Relaxed surfaces of ScTi3N4 (Pm-3m)

Miller indices refer to the conventional cell with roughly a = 4.3 Å. A slab's termination, or an adsorbate's site, needn't be the most stable one. Unless it was free, the lattice is the bulk crystal's, which may come from another functional.

A (100) slab (12 N, 3 Sc and 9 Ti atoms), relaxed in r2SCAN with the first 8 atoms held:
24
Lattice="4.2931 0 0 0 4.2931 0 0 0 25.6328" pbc="T T F"
N 0 0 11.743
Ti 2.147 0 11.743
Ti 0 2.147 11.743
N 2.147 2.147 11.743
Sc 0 0 13.89
N 2.147 0 13.89
N 0 2.147 13.89
Ti 2.147 2.147 13.89
N 0 0 7.403
N 2.147 2.147 7.424
Ti 2.147 0 7.585
Ti 0 2.147 7.585
Sc 0 0 9.623
N 2.147 0 9.579
N 0 2.147 9.579
Ti 2.147 2.147 9.602
Ti 2.147 0 16.017
Ti 0 2.147 16.017
N 2.147 2.147 16.012
N 0 0 16.081
Ti 2.147 2.147 17.973
Sc 0 0 18.234
N 2.147 0 18.163
N 0 2.147 18.163
